Relaxed structures from a DFT study of an O vacancy near the interface of amorphous HfO2 on amorphous In2O3

They can include metastable forms and reference structures, such as a clean host or a free molecule. Learned potentials proposed many of the starting structures, and made any amorphous part.

A reaction's end (H2Hf40In52O157), relaxed in r2SCAN:
251
Lattice="11 0 0 0 11 0 0 0 26.2338" pbc="T T T"
O 9.502 7.172 0.247
Hf 7.693 8.165 0.206
O 5.82 9.493 0.222
Hf 5.574 5.505 0.305
O 10.955 4.597 0.385
In 1.788 5.7 0.55
O 3.878 6.472 0.48
O 1.035 0.855 0.55
In 9.806 0.254 0.658
O 7.695 0.901 0.74
O 2.681 3.701 0.973
O 2.764 9.702 1.096
In 5.691 0.366 1.387
In 0.719 2.933 1.403
In 4.293 8.314 1.378
O 3.742 1.299 1.578
O 6.468 7.19 1.578
O 8.651 9.386 1.619
O 9.861 2.025 1.898
In 10.725 8.347 1.867
In 7.88 2.91 2.037
O 1.51 7.249 2.036
O 5.566 4.624 2.073
In 2.093 0.173 2.451
O 6.068 2.037 2.632
In 4.178 3.091 2.681
O 0.949 4.744 2.87
O 0.177 10.19 3.02
O 8.163 4.737 3.14
O 5.581 10.173 3.185
O 1.304 1.967 3.28
In 7.492 9.285 3.309
In 6.296 6.058 3.444
O 4.296 7.457 3.355
In 10.109 5.388 3.578
In 2.356 6.445 3.734
O 9.996 7.493 3.686
In 10.235 1.494 3.953
O 8.207 2.043 4.072
O 3.484 4.538 4.128
O 7.1 7.667 4.441
O 2.659 10.583 4.478
In 6.305 0.986 4.589
O 4.319 2.025 4.637
In 1.579 3.606 4.617
In 4.229 9.06 4.8
O 10.399 3.489 4.865
O 7.879 10.495 4.939
In 0.762 9.604 5.004
O 2.234 8.066 5.188
In 8.123 3.756 5.317
O 6.309 5.093 5.383
O 1.281 5.613 5.497
In 8.879 7.601 5.573
O 10.695 0.489 5.695
O 9.178 5.579 5.664
In 4.749 3.723 5.824
In 3.202 0.874 6.129
O 5.088 10.69 6.117
O 6.673 2.468 6.226
O 1.85 2.583 6.414
O 10.331 8.895 6.465
O 4.574 7.917 6.617
In 8.968 10.581 6.68
In 10.768 4.868 6.819
In 2.616 6.743 6.89
O 4.112 5.199 7.224
In 5.958 6.347 7.175
O 7.533 7.931 7.153
In 0.325 1.634 7.527
O 4.216 2.325 7.49
O 1.867 10.911 7.593
O 9.796 3.166 7.651
In 5.684 9.378 7.813
In 6.06 1.452 7.939
O 1.491 5.003 8.088
O 7.401 10.787 8.152
O 10.123 0.141 8.409
O 1.579 7.712 8.402
In 2.949 3.635 8.522
O 9.819 6.04 8.491
In 0.412 9.398 8.502
O 7.2 5.189 8.614
O 4.685 10.931 9.009
In 8.165 7.284 9.066
O 5.93 7.735 9.119
O 1.51 2.157 9.362
In 9.045 4.082 9.384
In 0.654 6.193 9.535
In 2.667 0.348 9.584
O 9.605 8.849 9.65
O 6.504 2.263 9.802
In 8.668 10.885 10.006
O 4.063 4.26 10.12
In 6.086 4.339 10.177
O 1.387 9.932 10.399
O 10.748 4.529 10.546
O 9.418 1.83 10.699
In 5.44 0.778 10.884
In 0.427 2.623 11.15
O 6.569 10.035 11.068
O 7.924 7.376 11.194
In 5.638 7.944 11.168
O 7.963 4.305 11.274
O 3.574 7.33 11.29
O 3.495 1.109 11.414
O 0.612 7.063 11.396
O 5.792 5.816 11.719
In 9.791 8.243 11.706
In 2.052 8.595 11.843
O 1.989 4.141 11.959
In 3.745 5.317 11.962
O 8.986 10.241 12.105
In 8.424 2.622 12.417
O 6.62 1.302 12.604
In 0.276 5.327 12.667
In 7.688 5.905 12.713
O 0.899 1.407 12.899
O 10.293 3.56 13.036
In 2.941 2.366 13.056
H 6.101 1.899 13.174
O 4.636 3.558 13.165
O 5.869 8.434 13.242
O 0.256 8.987 13.199
In 7.138 10.085 13.178
O 9.599 6.718 13.287
In 10.361 10.848 13.541
O 3.157 9.053 13.565
O 9.171 1.5 14.085
O 7.242 3.442 14.126
O 4.084 5.99 14.203
O 1.685 3.718 14.476
O 0.939 6.303 14.47
O 3.649 1.01 14.585
O 6.883 5.948 14.625
Hf 0.153 2.552 14.698
Hf 5.459 4.314 14.818
Hf 4.502 8.033 14.754
O 8.977 9.222 14.799
In 2.209 10.419 14.772
Hf 10.556 7.756 14.924
H 6.896 10.954 14.852
O 0.474 0.468 15.275
Hf 2.473 5.421 15.507
Hf 8.055 2.369 15.678
O 9.687 3.653 15.713
O 1.117 8.76 15.709
O 6.122 8.337 15.903
O 3.696 3.849 16.015
O 3.797 9.746 16.109
Hf 4.789 0.656 16.239
O 5.985 2.489 16.201
O 9.358 6.529 16.24
O 3.306 7.158 16.311
Hf 7.213 6.83 16.449
Hf 8.257 10.038 16.545
O 9.061 0.89 16.588
O 0.84 2.418 16.719
O 5.75 5.365 16.735
O 10.178 9.736 17.237
O 6.319 10.721 17.244
Hf 9.429 4.786 17.349
O 1.709 5.053 17.342
Hf 2.29 8.548 17.36
Hf 0.062 0.685 17.511
O 3.586 1.195 17.617
O 8.048 3.295 17.551
Hf 2.533 3.126 17.667
O 7.997 8.377 17.719
O 1.607 10.422 17.903
Hf 6.24 4.016 18.058
O 0.691 7.484 18.13
O 7.693 5.67 18.258
O 4.419 3.38 18.577
O 10.623 4.484 18.834
Hf 10.045 8.604 18.913
O 8.354 10.472 18.864
O 1.475 1.643 19.04
O 10.039 1.588 19.073
Hf 6.506 9.763 19.051
O 3.234 9.043 19.192
Hf 2.899 0.15 19.425
Hf 1.229 5.838 19.376
O 5.876 7.898 19.358
O 2.127 3.897 19.622
O 3.173 6.257 19.558
O 4.98 10.882 19.789
O 9.057 7.21 19.938
O 6.121 4.52 20.078
Hf 0.223 2.934 20.162
Hf 7.154 6.454 20.225
O 10.5 9.956 20.285
Hf 8.884 0.639 20.446
Hf 4.085 3.676 20.535
Hf 4.033 7.666 20.511
O 7.181 1.845 20.601
O 0.482 7.475 20.598
O 3.629 1.721 20.834
O 7.091 10.251 21.059
O 0.305 4.941 21.186
O 1.936 10.734 21.226
O 8.428 5.151 21.292
O 9.561 2.52 21.368
Hf 5.606 0.804 21.54
O 5.486 6.678 21.496
Hf 9.896 6.541 21.849
Hf 0.852 9.104 21.764
Hf 7.45 3.516 21.855
O 1.077 2.481 21.998
O 3.185 4.742 21.97
O 7.791 7.613 21.998
O 2.776 8.057 22.028
O 5.364 2.878 22.147
O 9.274 0.147 22.384
O 10.004 8.543 22.634
O 4.244 10.913 22.7
Hf 2.468 1.081 22.825
Hf 8.01 9.578 22.874
Hf 1.312 4.457 23.024
O 6.448 4.808 23.189
O 0.658 6.49 23.18
Hf 10.211 1.795 23.306
Hf 6.48 6.828 23.382
O 6.758 0.349 23.512
O 8.195 2.803 23.535
Hf 4.431 4.419 23.613
O 6.13 8.851 23.62
O 0.794 0.6 23.804
O 2.977 2.844 23.804
O 1.16 9.051 23.82
O 9.214 6.291 23.878
O 10.74 3.673 23.994
O 4.554 6.455 23.951
Hf 2.617 7.325 24.015
O 2.493 5.243 24.5
Hf 5.014 10.32 24.533
Hf 10.456 7.896 24.682
O 3.126 0.453 24.838
O 8.55 9.018 24.774
O 3.512 8.932 24.91
O 9.343 1.138 25.035
Hf 7.409 1.787 25.118
In 9.37 4.769 25.319
O 6.907 6.559 25.389
O 4.97 3.893 25.49
O 5.459 1.148 25.575
O 1.255 7.371 25.591
Hf 1.763 10.123 25.559
In 3.521 2.265 25.872
O 7.801 3.632 26.186
O 10.855 9.515 26.205

A reaction's end (Hf40In52O157), relaxed in r2SCAN:
249
Lattice="11 0 0 0 11 0 0 0 26.2338" pbc="T T T"
O 10.891 9.524 0.027
Hf 7.709 8.217 0.215
O 5.858 9.529 0.209
Hf 5.5 5.574 0.32
O 9.51 7.194 0.262
O 10.992 4.618 0.411
In 9.838 0.274 0.607
O 1.086 0.857 0.562
O 3.849 6.577 0.597
O 7.734 0.91 0.725
In 1.772 5.779 0.689
O 2.72 3.74 0.994
O 2.835 9.704 1.13
In 5.735 0.399 1.365
In 0.77 2.948 1.415
O 3.781 1.321 1.579
In 4.409 8.39 1.554
O 6.491 7.313 1.696
O 8.681 9.4 1.66
O 9.919 2.015 1.86
In 7.945 2.909 2.032
In 10.699 8.401 1.956
O 5.563 4.696 2.089
O 1.478 7.332 2.177
In 2.148 0.176 2.467
O 6.099 2.082 2.606
In 4.182 3.14 2.673
O 1.017 4.805 2.872
O 8.231 4.751 3.066
O 5.639 10.137 3.112
O 0.223 10.222 3.126
O 1.377 1.981 3.28
In 7.506 9.156 3.333
In 6.472 5.992 3.475
O 4.289 7.529 3.502
In 10.152 5.369 3.616
O 9.895 7.472 3.714
In 10.295 1.413 3.887
In 2.38 6.499 3.853
O 8.263 1.993 4.035
O 3.488 4.583 4.169
In 6.341 0.966 4.499
O 2.73 10.542 4.467
O 4.308 2.078 4.572
In 1.575 3.637 4.65
O 7.104 7.619 4.585
O 10.428 3.435 4.703
O 7.936 10.451 4.881
In 4.315 9.06 4.992
In 0.874 9.647 5.133
O 6.411 5.039 5.407
O 2.3 8.066 5.388
In 8.3 3.59 5.452
O 1.244 5.611 5.567
O 10.707 0.471 5.68
O 9.241 5.486 5.699
In 8.929 7.51 5.684
In 4.802 3.736 5.788
O 5.15 10.823 6.012
In 3.222 0.908 6.055
O 6.684 2.418 6.136
O 1.818 2.557 6.42
O 10.378 8.857 6.464
In 9.007 10.535 6.63
O 4.705 8 6.808
In 10.766 4.879 7.026
In 2.639 6.705 7.044
O 4.184 5.198 7.226
In 6.032 6.308 7.161
O 7.622 7.833 7.306
O 4.234 2.335 7.407
O 9.657 3.011 7.351
O 1.888 10.833 7.444
In 0.344 1.511 7.513
In 6 1.259 7.708
O 7.448 10.737 8.016
O 1.598 4.959 8.116
In 5.903 9.177 8.225
O 10.141 6.425 8.331
O 10.156 10.991 8.399
In 2.968 3.523 8.525
O 7.354 4.988 8.525
O 1.716 7.623 8.639
In 0.291 9.107 8.581
O 4.668 10.874 8.825
In 8.299 6.958 9.149
O 5.963 7.271 9.207
O 1.544 2.039 9.33
In 8.701 3.308 9.254
In 2.647 0.179 9.463
O 6.649 2.249 9.48
In 0.73 5.939 9.732
O 9.525 8.755 9.76
O 10.486 4.178 9.864
In 8.629 10.672 10.024
In 6.072 4.394 10.107
O 4.088 4.027 10.176
O 6.595 9.737 10.371
O 1.345 9.865 10.364
O 9.343 1.636 10.61
In 5.623 0.614 10.658
In 0.371 2.748 11.062
O 3.656 0.84 11.218
O 7.873 4.109 11.196
O 7.954 7.091 11.248
O 3.598 7.314 11.321
In 5.754 7.805 11.254
O 1.693 4.657 11.434
O 0.418 7.076 11.431
O 5.775 5.69 11.81
In 1.975 8.51 11.809
In 3.675 5.289 11.911
In 9.626 8.201 11.858
O 8.71 10.123 12.23
In 8.242 2.412 12.314
O 6.599 1.114 12.36
O 1.133 1.694 12.765
In 3.21 2.011 12.839
O 10.22 3.616 12.802
In 7.768 5.586 12.772
In 0.302 5.401 12.888
O 4.374 3.633 13.156
O 5.772 8.663 13.179
O 0.159 9.007 13.25
O 9.567 6.644 13.444
O 3.034 9.005 13.544
In 6.856 10.439 13.676
In 10.029 10.688 13.753
O 9.24 1.598 13.983
O 7.216 3.516 14.006
O 4.109 6.035 14.228
O 1.493 4.065 14.297
Hf 0.189 2.607 14.511
O 1.06 6.547 14.496
O 3.617 0.927 14.55
O 6.89 5.967 14.631
Hf 4.477 8.071 14.702
In 2.121 10.384 14.729
Hf 5.402 4.332 14.767
Hf 10.552 7.766 15.021
O 9.018 9.196 15.006
O 0.434 0.516 15.119
Hf 2.482 5.487 15.515
Hf 8.039 2.412 15.569
O 9.696 3.693 15.617
O 1.047 8.861 15.809
O 3.623 3.836 15.94
O 6.062 8.314 15.915
O 5.965 2.535 16.117
O 3.755 9.77 16.082
Hf 4.792 0.663 16.196
O 9.373 6.544 16.313
O 3.29 7.217 16.314
Hf 7.193 6.848 16.443
O 9.085 0.958 16.493
O 0.924 2.444 16.544
O 5.719 5.356 16.697
Hf 8.229 10.127 16.655
O 6.243 10.707 17.247
Hf 9.433 4.765 17.307
O 1.723 5.088 17.353
Hf 2.325 8.619 17.365
O 10.161 9.867 17.38
Hf 0.084 0.765 17.453
O 8.033 3.3 17.462
O 3.618 1.23 17.609
Hf 2.537 3.153 17.636
O 7.986 8.417 17.775
O 1.617 10.492 17.908
Hf 6.242 4.036 18.03
O 0.72 7.518 18.143
O 7.673 5.666 18.245
O 4.408 3.443 18.552
O 10.627 4.493 18.808
O 8.225 10.653 18.823
Hf 10.092 8.585 18.936
O 10.061 1.609 19.041
O 1.476 1.72 18.966
Hf 6.459 9.79 19.079
O 3.245 9.084 19.216
Hf 2.9 0.205 19.415
Hf 1.237 5.864 19.375
O 5.86 7.908 19.392
O 2.129 3.934 19.629
O 3.178 6.282 19.594
O 4.965 10.929 19.811
O 9.072 7.192 19.942
O 6.119 4.545 20.07
Hf 0.231 2.973 20.151
Hf 7.153 6.471 20.221
O 10.425 9.96 20.318
Hf 8.886 0.673 20.425
Hf 4.077 3.723 20.523
Hf 4.032 7.691 20.549
O 7.175 1.876 20.618
O 0.484 7.527 20.615
O 3.615 1.769 20.833
O 7.085 10.263 21.067
O 0.302 4.984 21.182
O 1.91 10.777 21.209
O 9.57 2.546 21.339
O 8.415 5.18 21.32
O 5.492 6.696 21.54
Hf 5.609 0.839 21.555
Hf 0.843 9.15 21.798
Hf 7.435 3.545 21.861
Hf 9.887 6.573 21.865
O 1.082 2.525 21.998
O 3.19 4.772 21.983
O 7.803 7.641 22
O 2.766 8.08 22.062
O 5.356 2.913 22.154
O 9.262 0.185 22.379
O 10.007 8.57 22.667
O 4.239 10.937 22.702
Hf 2.471 1.111 22.826
Hf 8.021 9.607 22.873
Hf 1.312 4.494 23.034
O 6.458 4.819 23.232
O 0.627 6.505 23.223
Hf 10.221 1.826 23.277
Hf 6.524 6.835 23.412
O 6.756 0.367 23.505
O 8.205 2.808 23.513
Hf 4.43 4.446 23.627
O 6.157 8.862 23.64
O 0.793 0.613 23.767
O 2.984 2.862 23.825
O 9.164 6.328 23.902
O 1.162 9.06 23.86
O 10.738 3.703 24
O 4.588 6.473 24.028
Hf 2.629 7.34 24.051
O 2.507 5.269 24.497
Hf 5.029 10.336 24.534
Hf 10.465 7.916 24.716
O 8.577 9.071 24.801
O 3.129 0.466 24.852
O 3.532 8.954 24.905
O 9.366 1.155 25.008
Hf 7.436 1.812 25.108
In 9.402 4.804 25.346
O 4.961 3.945 25.526
O 6.884 6.608 25.464
O 5.478 1.185 25.565
O 1.277 7.39 25.639
Hf 1.815 10.108 25.604
In 3.536 2.281 25.88
O 7.863 3.618 26.179

A reaction's end (H2Hf40In52O157), relaxed in HSE06:
251
Lattice="11 0 0 0 11 0 0 0 26.2338" pbc="T T T"
O 10.88 9.523 0.045
Hf 5.478 5.599 0.331
O 9.5 7.214 0.315
Hf 7.704 8.187 0.252
O 5.803 9.522 0.254
O 10.991 4.563 0.381
In 9.83 0.264 0.626
O 1.063 0.871 0.569
O 3.803 6.564 0.585
O 7.735 0.875 0.727
In 1.736 5.742 0.718
O 2.71 3.721 0.998
O 2.782 9.731 1.124
In 5.731 0.411 1.381
In 0.757 2.926 1.417
In 4.322 8.385 1.495
O 3.781 1.332 1.594
O 6.439 7.259 1.656
O 8.657 9.379 1.703
O 9.907 1.984 1.895
In 7.959 2.911 2.031
In 10.699 8.391 1.965
O 5.557 4.714 2.098
O 1.468 7.301 2.174
In 2.131 0.191 2.471
O 6.113 2.108 2.593
In 4.191 3.166 2.661
O 0.987 4.773 2.845
O 8.284 4.779 2.979
O 0.238 10.195 3.12
O 5.677 10.255 3.181
O 1.353 1.982 3.29
In 6.575 5.986 3.433
In 7.499 9.258 3.38
O 4.225 7.679 3.471
In 10.167 5.368 3.624
O 9.997 7.459 3.757
In 10.286 1.472 3.931
In 2.393 6.551 3.857
O 8.26 2.071 4.064
O 3.467 4.637 4.142
In 6.331 1.035 4.508
O 7.192 7.627 4.51
O 2.7 10.593 4.497
O 4.298 2.16 4.57
In 1.591 3.661 4.624
O 10.447 3.466 4.753
O 7.938 10.53 4.92
In 4.285 9.143 4.993
In 0.85 9.653 5.106
O 6.41 5.093 5.385
O 2.293 8.096 5.405
In 8.3 3.609 5.511
O 1.244 5.631 5.546
O 10.706 0.482 5.685
O 9.228 5.491 5.688
In 8.969 7.518 5.671
In 4.793 3.814 5.771
O 5.123 10.919 6.017
In 3.21 0.972 6.059
O 6.666 2.477 6.144
O 1.798 2.585 6.403
O 10.384 8.888 6.465
In 9.012 10.544 6.654
O 4.765 8.114 6.779
In 10.772 4.879 6.987
In 2.587 6.723 7.03
In 6.025 6.391 7.127
O 4.176 5.305 7.167
O 7.651 7.85 7.269
O 4.228 2.42 7.39
O 9.664 3.036 7.377
In 0.354 1.526 7.515
O 1.908 10.904 7.501
In 5.983 1.315 7.702
O 7.442 10.788 8.012
O 1.581 4.975 8.106
In 5.911 9.248 8.222
O 10.118 6.384 8.311
O 10.162 0.02 8.402
In 2.954 3.558 8.522
O 7.352 5.024 8.53
O 1.67 7.636 8.614
In 0.334 9.187 8.594
O 4.675 10.947 8.846
In 8.304 6.991 9.112
O 5.982 7.345 9.171
O 1.551 2.084 9.339
In 8.71 3.347 9.269
In 2.675 0.253 9.51
O 6.64 2.295 9.469
In 0.692 5.956 9.71
O 9.557 8.784 9.742
O 10.474 4.204 9.914
In 8.632 10.69 10.045
O 4.1 4.123 10.109
In 6.086 4.417 10.089
O 6.599 9.781 10.361
O 1.415 9.886 10.37
O 9.356 1.658 10.594
In 5.643 0.667 10.655
In 0.381 2.77 11.063
O 7.864 4.121 11.215
O 7.974 7.116 11.208
In 5.757 7.824 11.218
O 3.7 0.943 11.258
O 3.611 7.331 11.301
O 1.693 4.673 11.423
O 0.448 7.086 11.42
O 5.783 5.719 11.771
In 9.663 8.194 11.826
In 1.996 8.512 11.802
In 3.677 5.311 11.859
O 8.759 10.082 12.223
O 6.791 1.039 12.267
In 8.322 2.453 12.327
In 7.759 5.634 12.734
O 1.108 1.703 12.751
O 10.231 3.62 12.815
In 3.154 2.046 12.913
In 0.318 5.391 12.879
O 4.312 3.695 13.119
O 5.765 8.648 13.146
O 0.166 9.006 13.263
O 9.578 6.641 13.403
O 3.03 9.004 13.537
H 5.769 1.688 13.559
In 6.921 10.354 13.649
In 10.013 10.67 13.778
O 9.255 1.594 14
O 7.211 3.484 14.026
H 5.288 1.79 14.132
O 4.127 6.04 14.241
O 1.499 4.044 14.298
Hf 0.19 2.588 14.525
O 1.06 6.518 14.489
O 3.427 0.942 14.643
O 6.904 5.951 14.599
Hf 5.41 4.343 14.748
Hf 4.474 8.069 14.698
In 2.075 10.33 14.742
Hf 10.551 7.744 14.994
O 9.025 9.173 15.024
O 0.408 0.492 15.125
Hf 2.495 5.468 15.507
Hf 8.052 2.411 15.596
O 9.705 3.681 15.631
O 1.031 8.825 15.827
O 3.643 3.825 15.926
O 6.072 8.289 15.884
O 3.755 9.751 16.074
Hf 4.764 0.637 16.196
O 5.998 2.539 16.213
O 9.368 6.528 16.293
O 3.28 7.213 16.3
Hf 7.204 6.834 16.425
O 9.078 0.94 16.503
O 0.929 2.42 16.547
O 5.743 5.338 16.662
Hf 8.221 10.116 16.668
O 6.221 10.675 17.244
Hf 9.44 4.761 17.315
O 1.745 5.065 17.347
Hf 2.32 8.594 17.377
O 10.15 9.855 17.41
Hf 0.086 0.741 17.456
O 8.066 3.297 17.486
O 3.64 1.205 17.634
Hf 2.543 3.134 17.634
O 7.97 8.402 17.775
O 1.622 10.47 17.909
Hf 6.242 4.006 17.998
O 7.665 5.655 18.23
O 0.718 7.493 18.156
O 4.405 3.442 18.549
O 10.642 4.469 18.802
O 8.202 10.647 18.826
O 1.486 1.702 18.959
Hf 10.089 8.556 18.952
O 10.077 1.571 19.053
Hf 6.45 9.769 19.081
O 3.247 9.067 19.215
Hf 2.9 0.182 19.426
Hf 1.24 5.837 19.377
O 5.857 7.892 19.415
O 2.136 3.912 19.624
O 3.167 6.285 19.595
O 4.963 10.893 19.838
O 9.053 7.176 19.954
Hf 0.237 2.945 20.148
O 6.13 4.509 20.062
Hf 7.144 6.439 20.228
O 10.414 9.93 20.332
Hf 8.891 0.641 20.434
Hf 4.091 3.691 20.522
O 7.184 1.847 20.649
O 0.46 7.508 20.616
Hf 4.024 7.68 20.56
O 3.622 1.74 20.839
O 7.092 10.236 21.076
O 0.302 4.954 21.171
O 1.907 10.748 21.219
O 9.589 2.498 21.343
O 8.414 5.156 21.327
O 5.479 6.671 21.537
Hf 5.623 0.807 21.57
Hf 0.834 9.12 21.815
Hf 7.424 3.527 21.873
Hf 9.884 6.551 21.876
O 1.092 2.495 21.993
O 3.199 4.737 21.971
O 7.796 7.602 22.032
O 2.752 8.071 22.071
O 5.359 2.89 22.155
O 9.262 0.149 22.391
O 9.996 8.535 22.685
O 4.24 10.929 22.721
Hf 2.485 1.101 22.822
Hf 8.012 9.577 22.888
Hf 1.321 4.472 23.012
O 6.445 4.81 23.229
O 0.654 6.487 23.184
Hf 10.228 1.786 23.276
Hf 6.478 6.829 23.419
O 6.752 0.341 23.518
O 8.213 2.782 23.518
Hf 4.418 4.431 23.634
O 6.134 8.856 23.643
O 0.814 0.584 23.776
O 2.995 2.845 23.826
O 9.224 6.28 23.941
O 1.133 9.027 23.886
O 10.754 3.661 23.975
O 4.562 6.465 24.032
Hf 2.593 7.318 24.068
O 2.508 5.243 24.468
Hf 5.011 10.322 24.555
Hf 10.445 7.887 24.743
O 8.548 9.027 24.815
O 3.137 0.478 24.866
O 3.49 8.958 24.921
O 9.377 1.126 25.015
Hf 7.447 1.773 25.112
In 9.42 4.711 25.309
O 4.959 3.949 25.535
O 6.871 6.601 25.454
O 5.484 1.171 25.578
O 1.23 7.309 25.639
Hf 1.782 10.148 25.584
In 3.554 2.285 25.889
O 7.894 3.564 26.175

A reaction's end (H2Hf40In52O157), relaxed in HSE06:
251
Lattice="11 0 0 0 11 0 0 0 26.2338" pbc="T T T"
O 10.875 9.523 0.033
Hf 7.713 8.153 0.249
O 9.517 7.199 0.307
O 5.785 9.479 0.301
O 10.992 4.563 0.414
Hf 5.585 5.525 0.364
O 3.881 6.469 0.526
In 9.826 0.251 0.641
O 1.054 0.872 0.574
In 1.793 5.696 0.566
O 7.731 0.87 0.748
O 2.713 3.692 1
O 2.739 9.723 1.106
In 5.725 0.364 1.409
In 0.762 2.921 1.434
In 4.227 8.324 1.371
O 3.781 1.301 1.613
O 6.531 7.14 1.64
O 8.647 9.36 1.707
O 9.91 1.972 1.914
In 10.725 8.335 1.916
In 7.95 2.862 2.05
O 5.576 4.632 2.134
O 1.497 7.229 2.068
In 2.111 0.174 2.459
O 6.115 2.044 2.631
In 4.2 3.096 2.702
O 1.01 4.745 2.904
O 8.301 4.713 3.015
O 0.227 10.16 3.088
O 1.358 1.959 3.301
O 4.197 7.604 3.347
O 5.659 10.229 3.256
In 6.593 5.92 3.44
In 7.489 9.224 3.376
In 10.175 5.331 3.633
O 10.049 7.433 3.746
In 2.361 6.461 3.778
In 10.292 1.446 3.941
O 8.26 2.01 4.095
O 3.486 4.538 4.171
O 7.199 7.577 4.479
O 2.686 10.573 4.501
In 6.345 0.979 4.554
O 4.351 2.042 4.636
In 1.582 3.617 4.665
O 10.44 3.422 4.781
In 4.225 9.076 4.84
O 7.894 10.454 4.979
In 0.81 9.598 5.06
O 2.241 8.043 5.285
O 6.423 5.016 5.396
In 8.315 3.572 5.527
O 1.261 5.59 5.561
In 8.977 7.503 5.638
O 10.699 0.449 5.69
O 9.237 5.478 5.684
In 4.798 3.747 5.801
In 3.211 0.892 6.111
O 5.112 10.735 6.147
O 6.693 2.403 6.193
O 1.817 2.532 6.42
O 10.37 8.875 6.467
O 4.658 7.951 6.598
In 8.997 10.52 6.689
In 10.763 4.912 7.019
In 2.61 6.71 6.971
In 6.025 6.346 7.114
O 4.184 5.235 7.203
O 7.616 7.85 7.184
O 4.222 2.364 7.429
O 9.637 3.076 7.415
In 0.337 1.54 7.521
O 1.896 10.873 7.551
In 5.998 1.328 7.789
In 5.731 9.322 7.861
O 1.582 4.976 8.113
O 7.407 10.732 8.103
O 10.096 6.408 8.336
O 10.135 0.06 8.398
In 2.951 3.557 8.539
O 1.668 7.645 8.54
O 7.281 5.119 8.555
In 0.357 9.221 8.578
O 4.704 10.943 8.926
In 8.278 7.101 9.065
O 5.924 7.614 9.06
O 1.52 2.094 9.338
In 8.722 3.43 9.33
In 2.667 0.275 9.544
O 6.641 2.343 9.511
In 0.725 5.993 9.709
O 9.536 8.858 9.714
O 10.497 4.245 9.937
In 8.608 10.756 10.043
In 6.052 4.415 10.107
O 4.07 4.08 10.158
O 1.397 9.894 10.367
O 9.295 1.713 10.624
In 5.59 0.847 10.738
O 6.535 9.953 10.832
In 0.384 2.802 11.093
O 7.93 7.207 11.136
In 5.598 7.85 11.087
O 7.844 4.202 11.245
O 3.505 7.323 11.245
O 3.635 1.033 11.262
O 0.418 7.11 11.409
O 1.682 4.711 11.457
O 5.727 5.776 11.676
In 9.652 8.226 11.787
In 1.952 8.546 11.837
In 3.658 5.322 11.929
O 8.8 10.152 12.213
O 6.672 1.21 12.433
In 8.276 2.539 12.399
In 7.646 5.809 12.71
O 1.105 1.721 12.754
O 10.226 3.644 12.825
In 3.141 2.133 12.946
In 0.256 5.432 12.883
In 6.798 10.172 13.023
O 4.424 3.678 13.131
O 5.836 8.303 13.1
O 0.137 9.031 13.235
O 9.511 6.733 13.38
O 3.078 9.092 13.494
In 10.044 10.729 13.787
O 9.263 1.622 14.019
O 7.2 3.489 14.093
O 4.072 6.049 14.187
O 1.531 4.052 14.257
H 5.691 10.499 14.445
O 0.951 6.517 14.534
O 3.549 1.032 14.623
Hf 0.184 2.626 14.553
O 6.888 5.959 14.629
Hf 4.485 8.095 14.685
In 2.155 10.418 14.742
Hf 5.425 4.353 14.794
Hf 10.504 7.83 14.994
O 8.942 9.324 15.002
O 0.472 0.536 15.101
H 7.286 0.587 15.364
Hf 2.467 5.492 15.492
Hf 8.028 2.396 15.624
O 9.747 3.729 15.642
O 1.024 8.88 15.775
O 3.638 3.875 15.933
O 6.026 8.294 15.904
Hf 4.866 0.654 16.147
O 3.721 9.776 16.08
O 5.956 2.604 16.213
O 3.266 7.235 16.249
O 9.351 6.597 16.295
O 0.984 2.449 16.544
Hf 7.194 6.893 16.455
O 9.258 1.07 16.587
O 5.729 5.393 16.698
Hf 8.272 10.298 16.701
Hf 9.448 4.798 17.296
Hf 2.322 8.632 17.332
O 6.215 10.639 17.275
O 1.758 5.087 17.352
O 10.179 9.899 17.414
Hf 0.141 0.796 17.485
O 8.061 3.34 17.489
O 3.687 1.206 17.603
Hf 2.589 3.151 17.628
O 7.991 8.494 17.778
O 1.643 10.485 17.917
Hf 6.249 4.053 18.01
O 0.719 7.51 18.123
O 7.671 5.699 18.242
O 4.429 3.45 18.567
O 10.647 4.487 18.793
O 8.202 10.762 18.825
Hf 10.095 8.568 18.922
O 1.536 1.731 18.963
O 10.132 1.586 19.111
Hf 6.5 9.767 19.078
O 3.266 9.076 19.173
Hf 1.254 5.854 19.349
Hf 2.948 0.202 19.387
O 5.881 7.89 19.389
O 2.154 3.936 19.631
O 3.181 6.293 19.59
O 4.99 10.871 19.862
O 9.056 7.204 19.958
O 6.144 4.524 20.08
Hf 0.264 2.974 20.158
Hf 7.157 6.452 20.231
O 10.405 9.935 20.323
Hf 8.92 0.667 20.463
Hf 4.104 3.709 20.531
Hf 4.036 7.71 20.517
O 0.471 7.52 20.589
O 7.203 1.866 20.685
O 3.659 1.751 20.837
O 7.134 10.249 21.089
O 0.309 4.964 21.173
O 1.921 10.773 21.204
O 8.432 5.167 21.328
O 9.605 2.523 21.379
O 5.484 6.699 21.513
Hf 5.641 0.819 21.568
Hf 0.841 9.142 21.775
Hf 7.441 3.547 21.893
Hf 9.904 6.559 21.858
O 1.112 2.51 22.003
O 3.203 4.746 21.991
O 7.803 7.607 22.049
O 2.767 8.111 22.033
O 5.369 2.907 22.175
O 9.293 0.158 22.422
O 10.008 8.54 22.673
O 4.259 10.946 22.734
Hf 2.498 1.11 22.814
Hf 8.034 9.582 22.893
Hf 1.331 4.481 23.012
O 0.702 6.51 23.148
O 6.447 4.835 23.23
Hf 10.24 1.804 23.302
Hf 6.437 6.858 23.394
O 6.769 0.362 23.543
O 8.223 2.816 23.556
Hf 4.43 4.431 23.639
O 6.143 8.881 23.654
O 0.833 0.61 23.804
O 3.009 2.848 23.833
O 1.142 9.058 23.849
O 9.296 6.272 23.944
O 10.78 3.672 24.003
O 4.523 6.48 23.953
Hf 2.595 7.339 24.011
O 2.493 5.25 24.509
Hf 5.014 10.336 24.556
Hf 10.456 7.895 24.717
O 8.561 9.02 24.818
O 3.149 0.481 24.871
O 3.493 8.956 24.928
O 9.379 1.149 25.044
Hf 7.446 1.776 25.124
In 9.424 4.711 25.324
O 6.871 6.597 25.415
O 4.988 3.922 25.529
Hf 1.763 10.164 25.55
O 5.491 1.147 25.615
O 1.247 7.341 25.602
In 3.567 2.277 25.894
O 7.866 3.596 26.21
